Relaxed structures: I213 Hg3S2Cl2(100) on I4/mmm Ca4P2O(001)

1 cell of Hg3S2Cl2(100) on 4 of Ca4P2O(001), with [010] along [010]; the film is strained by −0.1% and −0.1% in the plane and +0.1% along its normal. The learned potential PET-MAD placed the film on the substrate, for up to three pairs of terminations. DFT then relaxed up to 6 Å on each side of the interface, with the rest of the substrate held and the rest of the film rigid, and the same atoms of each slab alone.

The interface (48 Ca, 20 Cl, 30 Hg, 12 O, 24 P and 20 S atoms), relaxed in r2SCAN+rVV10:
154
Lattice="8.9659 0 0 0 8.9659 0 0 0 57.6" pbc="T T F"
Ca 0.003 0.005 7.274
Ca 4.485 0.005 7.274
Ca 0.003 4.488 7.274
Ca 4.485 4.488 7.274
P 2.236 2.239 7.723
P 6.719 2.239 7.723
P 2.236 6.722 7.723
P 6.719 6.722 7.723
O -0.001 4.481 9.744
O 4.482 4.481 9.744
O -0.001 8.964 9.744
O 4.482 8.964 9.744
Ca 4.48 2.241 9.787
Ca 8.963 2.241 9.787
Ca 2.239 4.482 9.785
Ca 6.722 4.482 9.785
Ca 4.48 6.724 9.787
Ca 8.963 6.724 9.787
Ca 2.239 8.965 9.785
Ca 6.722 8.965 9.785
P 2.241 2.241 11.844
P 6.724 2.241 11.844
P 2.241 6.724 11.844
P 6.724 6.724 11.844
Ca 0 0 12.403
Ca 4.483 0 12.403
Ca 0 4.483 12.403
Ca 4.483 4.483 12.403
Ca 2.241 2.241 14.707
Ca 6.724 2.241 14.707
Ca 2.241 6.724 14.707
Ca 6.724 6.724 14.707
P 0 0 15.266
P 4.483 0 15.266
P 0 4.483 15.266
P 4.483 4.483 15.266
Ca 2.241 0 17.307
Ca 6.724 0 17.307
Ca 0 2.241 17.307
O 2.241 2.241 17.307
Ca 4.483 2.241 17.307
O 6.724 2.241 17.307
Ca 2.241 4.483 17.307
Ca 6.724 4.483 17.307
Ca 0 6.724 17.307
O 2.241 6.724 17.307
Ca 4.483 6.724 17.307
O 6.724 6.724 17.307
P 0 0 19.348
P 4.483 0 19.348
P 0 4.483 19.348
P 4.483 4.483 19.348
Ca 2.241 2.241 19.907
Ca 6.724 2.241 19.907
Ca 2.241 6.724 19.907
Ca 6.724 6.724 19.907
Ca 0 0 22.211
Ca 4.483 0 22.211
Ca 0 4.483 22.211
Ca 4.483 4.483 22.211
P 2.241 2.241 22.77
P 6.724 2.241 22.77
P 2.241 6.724 22.77
P 6.724 6.724 22.77
Ca 6.724 0.004 24.731
Ca 6.724 4.484 24.725
O 0.007 0.002 24.761
O 4.474 0.004 24.763
Ca 4.523 2.247 24.805
Ca 8.924 2.244 24.796
O 0.006 4.485 24.752
O 4.476 4.487 24.752
Ca 4.526 6.727 24.797
Ca 8.922 6.725 24.803
Ca 2.241 0.003 24.858
Ca 2.241 4.489 24.864
P 6.724 2.241 26.745
P 6.723 6.731 26.745
P 2.234 2.253 26.893
P 2.241 6.742 26.893
Ca 8.723 0.001 27.414
Ca 4.753 4.499 27.426
Ca 8.704 4.465 27.421
Ca 4.726 8.96 27.415
Hg 2.268 2.347 29.322
Hg 2.193 6.696 29.324
Cl 4.42 4.464 29.946
Cl 0.014 4.646 29.942
Cl 4.464 0.071 29.964
Cl 8.951 0.071 29.965
S 2.306 2.441 31.815
S 2.145 6.659 31.821
Hg 6.706 0.088 31.867
S 6.516 2.476 32.038
S 6.901 6.665 32.039
Hg 8.917 2.76 32.144
Hg 4.503 6.372 32.147
Hg 2.217 0.068 32.228
Cl 8.954 0.195 34.21
Cl 4.461 8.942 34.208
Hg 6.197 2.335 34.42
Cl 8.872 4.442 34.449
Hg 7.215 6.808 34.422
Cl 4.544 4.695 34.455
Hg 2.229 4.569 36.139
S 2.406 2.184 36.47
S 2.038 6.95 36.468
Hg 0.006 1.843 36.614
Hg 4.435 7.293 36.617
S 6.578 2.167 36.786
S 6.83 6.979 36.788
Hg 6.709 4.573 37.111
Cl 0.079 4.462 38.765
Cl 4.369 4.681 38.767
Hg 2.706 2.335 38.879
Hg 1.735 6.804 38.878
Cl 0.105 0.19 38.973
Cl 4.341 8.941 38.978
Hg 6.712 0.086 40.629
S 6.521 2.467 40.958
S 6.889 6.667 40.959
Hg 8.918 2.811 41.107
Hg 4.489 6.326 41.103
S 2.347 2.496 41.277
S 2.095 6.65 41.276
Hg 2.227 0.09 41.601
Cl 8.852 0.198 43.256
Cl 4.562 8.945 43.255
Hg 6.218 2.321 43.368
Hg 7.189 6.817 43.369
Cl 8.824 4.458 43.468
Cl 4.588 4.673 43.463
Hg 2.229 4.569 45.119
S 2.406 2.184 45.449
S 2.038 6.95 45.448
Hg 0.006 1.843 45.593
Hg 4.435 7.293 45.597
S 6.578 2.167 45.766
S 6.83 6.979 45.767
Hg 6.707 4.573 46.096
Hg 2.757 2.416 47.835
Cl 0.104 4.447 47.768
Cl 4.33 4.692 47.763
Hg 1.684 6.715 47.835
Cl 0.181 0.177 48.035
Cl 4.257 8.953 48.03
Hg 6.702 0.079 50.099
Hg 8.846 2.656 50.062
Hg 4.547 6.467 50.068
Hg 2.214 0.086 50.224
S 6.535 2.423 50.2
S 6.86 6.698 50.216
S 2.302 2.476 50.258
S 2.128 6.661 50.262

The strained slab of I213 Hg3S2Cl2(100) alone (20 Cl, 30 Hg and 20 S atoms), relaxed in r2SCAN+rVV10:
70
Lattice="8.9659 0 0 0 8.9659 0 0 0 34.56" pbc="T T F"
Cl 4.535 4.655 6.897
Cl 0.507 4.196 7.124
Cl 0.086 8.807 7.291
Cl 4.206 0.422 7.598
Hg 0.601 6.506 7.703
Hg 3.516 3.01 8.223
Hg 6.562 0.149 8.984
S 6.815 6.715 9.335
S 6.61 2.549 9.388
Hg 4.43 6.336 9.402
Hg 0.015 2.744 9.67
S 2.112 6.554 9.871
Hg 2.259 8.924 10.05
S 2.316 2.362 10.192
Cl 8.763 0.188 11.691
Cl 4.676 8.951 11.671
Hg 6.23 2.362 11.796
Hg 7.137 6.858 11.77
Cl 8.781 4.533 11.916
Cl 4.613 4.682 11.883
Hg 2.228 4.586 13.54
S 2.405 2.202 13.871
S 2.037 6.968 13.87
Hg 0.005 1.86 14.015
Hg 4.434 7.311 14.018
S 6.578 2.185 14.188
S 6.829 6.997 14.189
Hg 6.709 4.591 14.512
Cl 0.079 4.48 16.167
Cl 4.368 4.699 16.168
Hg 2.706 2.352 16.28
Hg 1.734 6.822 16.279
Cl 0.104 0.208 16.374
Cl 4.34 8.959 16.379
Hg 6.711 0.103 18.03
S 6.52 2.485 18.359
S 6.888 6.685 18.361
Hg 8.917 2.828 18.508
Hg 4.488 6.343 18.505
S 2.346 2.514 18.679
S 2.095 6.668 18.677
Hg 2.226 0.108 19.002
Cl 8.851 0.216 20.658
Cl 4.561 8.963 20.656
Hg 6.217 2.339 20.769
Hg 7.189 6.835 20.77
Cl 8.823 4.476 20.869
Cl 4.587 4.691 20.864
Hg 2.228 4.586 22.52
S 2.037 6.968 22.849
S 2.405 2.202 22.851
Hg 0.005 1.86 22.994
Hg 4.434 7.311 22.998
S 6.578 2.185 23.167
S 6.829 6.997 23.168
Hg 6.706 4.591 23.497
Hg 2.756 2.434 25.237
Cl 0.103 4.465 25.169
Cl 4.329 4.71 25.164
Hg 1.683 6.733 25.236
Cl 4.257 0.005 25.432
Cl 0.181 0.195 25.436
Hg 6.701 0.096 27.501
Hg 8.845 2.673 27.463
Hg 4.546 6.485 27.469
Hg 2.213 0.104 27.625
S 6.534 2.44 27.601
S 6.859 6.716 27.617
S 2.301 2.494 27.66
S 2.127 6.678 27.663

The interface (48 Ca, 20 Cl, 30 Hg, 12 O, 24 P and 20 S atoms), relaxed in r2SCAN+rVV10:
154
Lattice="8.9659 0 0 0 8.9659 0 0 0 57.6" pbc="T T F"
Ca 0.003 0.005 7.121
Ca 4.485 0.005 7.121
Ca 0.003 4.488 7.121
Ca 4.485 4.488 7.121
P 2.236 2.239 7.57
P 6.719 2.239 7.57
P 2.236 6.722 7.57
P 6.719 6.722 7.57
Ca 4.48 2.241 9.634
Ca 8.963 2.241 9.634
O -0.001 4.481 9.59
Ca 2.239 4.482 9.631
O 4.482 4.481 9.59
Ca 6.722 4.482 9.631
Ca 4.48 6.724 9.634
Ca 8.963 6.724 9.634
O -0.001 8.964 9.59
Ca 2.239 8.965 9.631
O 4.482 8.964 9.59
Ca 6.722 8.965 9.631
P 2.241 2.241 11.691
P 6.724 2.241 11.691
P 2.241 6.724 11.691
P 6.724 6.724 11.691
Ca 0 0 12.25
Ca 4.483 0 12.25
Ca 0 4.483 12.25
Ca 4.483 4.483 12.25
Ca 2.241 2.241 14.554
Ca 6.724 2.241 14.554
Ca 2.241 6.724 14.554
Ca 6.724 6.724 14.554
P 0 0 15.113
P 4.483 0 15.113
P 0 4.483 15.113
P 4.483 4.483 15.113
Ca 2.241 0 17.154
Ca 6.724 0 17.154
Ca 0 2.241 17.154
O 2.241 2.241 17.154
Ca 4.483 2.241 17.154
O 6.724 2.241 17.154
Ca 2.241 4.483 17.154
Ca 6.724 4.483 17.154
Ca 0 6.724 17.154
O 2.241 6.724 17.154
Ca 4.483 6.724 17.154
O 6.724 6.724 17.154
P 0 0 19.195
P 4.483 0 19.195
P 0 4.483 19.195
P 4.483 4.483 19.195
Ca 2.241 2.241 19.754
Ca 6.724 2.241 19.754
Ca 2.241 6.724 19.754
Ca 6.724 6.724 19.754
Ca 0 0 22.058
Ca 4.483 0 22.058
Ca 0 4.483 22.058
Ca 4.483 4.483 22.058
P 2.241 2.241 22.617
P 6.724 2.241 22.617
P 2.241 6.724 22.617
P 6.724 6.724 22.617
Ca 6.718 8.951 24.549
O 8.964 0.006 24.644
Ca 8.928 2.239 24.587
O 4.477 4.483 24.56
Ca 6.715 4.5 24.621
O 4.483 8.963 24.585
Ca 2.248 0.006 24.734
Ca 4.517 2.241 24.663
O 0.01 4.476 24.653
Ca 2.254 4.472 24.663
Ca 4.519 6.721 24.662
Ca 8.954 6.728 24.686
P 6.715 2.277 26.605
P 6.743 6.727 26.645
P 2.233 2.258 26.728
P 2.314 6.667 26.699
Ca 8.627 0.156 27.22
Ca 8.848 4.363 27.175
Ca 4.803 8.943 27.307
Ca 4.6 4.48 27.364
Hg 1.388 6.908 28.995
Hg 2.532 1.454 29.118
S 0.303 0.097 29.796
S 0.383 4.496 29.813
S 4.725 0.421 29.965
Hg 6.964 4.462 30.144
S 4.591 4.621 30.104
Hg 4.618 7.034 30.202
Cl 2.31 6.888 31.927
Cl 2.418 2.268 32.024
Cl 7.033 6.755 32.005
Hg 8.796 8.964 32.124
Cl 7.15 2.461 32.212
Hg 0.919 4.512 32.187
Hg 4.747 2.329 33.814
S 4.551 4.715 34.2
S 4.903 8.905 34.194
Hg 6.946 5.062 34.347
Hg 2.518 8.577 34.343
S 0.375 4.748 34.517
S 0.124 8.902 34.516
Hg 0.255 2.342 34.84
Cl 2.591 2.231 36.495
Cl 6.88 2.45 36.496
Hg 5.218 0.103 36.608
Hg 4.246 4.573 36.608
Cl 6.853 6.71 36.707
Cl 2.617 6.925 36.702
Hg 0.258 6.82 38.358
S 0.067 0.236 38.688
S 0.435 4.436 38.689
Hg 2.463 0.579 38.836
Hg 7.001 4.094 38.833
S 4.858 0.265 39.007
S 4.607 4.419 39.006
Hg 4.738 6.825 39.33
Cl 7.074 6.714 40.985
Cl 2.397 6.932 40.986
Hg 8.729 0.09 41.097
Hg 0.735 4.586 41.098
Cl 2.37 2.227 41.197
Cl 7.1 2.442 41.192
Hg 4.741 2.337 42.848
S 4.55 4.719 43.177
S 4.918 8.919 43.179
Hg 6.946 5.062 43.326
Hg 2.518 8.577 43.323
S 0.375 4.748 43.496
S 0.124 8.902 43.495
Hg 0.255 2.342 43.82
Cl 2.591 2.231 45.474
Cl 6.88 2.45 45.475
Hg 5.225 0.121 45.58
Hg 4.271 4.579 45.598
Cl 6.737 6.677 45.702
Cl 2.684 6.904 45.667
S 0.141 0.078 47.188
Hg 0.21 6.647 47.322
S 0.368 4.282 47.512
Hg 2.445 0.459 47.709
S 4.822 0.283 47.985
Hg 7.011 4.071 47.965
S 4.624 4.436 48.025
Hg 4.875 6.843 48.376
Hg 7.909 0.728 49.161
Hg 1.871 4.229 49.682
Cl 7.209 7.114 49.789
Cl 2.396 6.531 50.088
Cl 1.966 1.917 50.258
Cl 6.914 2.404 50.472

The strained slab of I213 Hg3S2Cl2(100) alone (20 Cl, 30 Hg and 20 S atoms), relaxed in r2SCAN+rVV10:
70
Lattice="8.9659 0 0 0 8.9659 0 0 0 34.56" pbc="T T F"
S 0.164 0.231 6.898
S 0.34 4.424 6.899
Hg 0.252 6.81 6.929
S 4.894 0.198 7.008
S 4.576 4.461 6.992
Hg 2.58 0.395 7.098
Hg 6.889 4.261 7.09
Hg 4.735 6.812 7.107
Cl 7.17 6.735 9.14
Cl 2.298 6.885 9.143
Hg 8.698 0.179 9.324
Hg 0.764 4.478 9.326
Cl 2.35 2.213 9.411
Cl 7.115 2.445 9.407
Hg 4.734 2.325 11.055
S 4.556 4.718 11.39
S 4.91 8.897 11.392
Hg 6.946 5.052 11.537
Hg 2.517 8.567 11.534
S 0.375 4.737 11.708
S 0.123 8.891 11.706
Hg 0.255 2.331 12.031
Cl 2.59 2.22 13.685
Cl 6.88 2.439 13.687
Hg 5.217 0.093 13.799
Hg 4.246 4.562 13.798
Cl 6.852 6.699 13.898
Cl 2.616 6.914 13.893
Hg 0.257 6.81 15.549
S 0.066 0.226 15.878
S 0.434 4.425 15.879
Hg 2.463 0.569 16.027
Hg 7 4.084 16.023
S 4.858 0.255 16.197
S 4.606 4.408 16.196
Hg 4.737 6.814 16.521
Cl 7.073 6.703 18.175
Cl 2.397 6.922 18.176
Hg 8.729 0.079 18.288
Hg 0.734 4.576 18.289
Cl 2.369 2.216 18.387
Cl 7.099 2.431 18.383
Hg 4.74 2.327 20.039
S 4.549 4.709 20.368
S 4.917 8.908 20.369
Hg 6.946 5.052 20.517
Hg 2.517 8.567 20.513
S 0.375 4.737 20.687
S 0.123 8.891 20.686
Hg 0.255 2.331 21.011
Cl 2.59 2.22 22.665
Cl 6.88 2.439 22.666
Hg 5.224 0.111 22.77
Hg 4.27 4.569 22.789
Cl 6.736 6.667 22.893
Cl 2.683 6.894 22.858
S 0.14 0.067 24.379
Hg 0.209 6.637 24.513
S 0.368 4.272 24.703
Hg 2.444 0.448 24.9
S 4.822 0.273 25.176
Hg 7.01 4.06 25.156
S 4.623 4.426 25.216
Hg 4.875 6.832 25.567
Hg 7.908 0.718 26.352
Hg 1.87 4.218 26.873
Cl 7.208 7.104 26.98
Cl 2.396 6.521 27.279
Cl 1.965 1.907 27.448
Cl 6.914 2.394 27.662
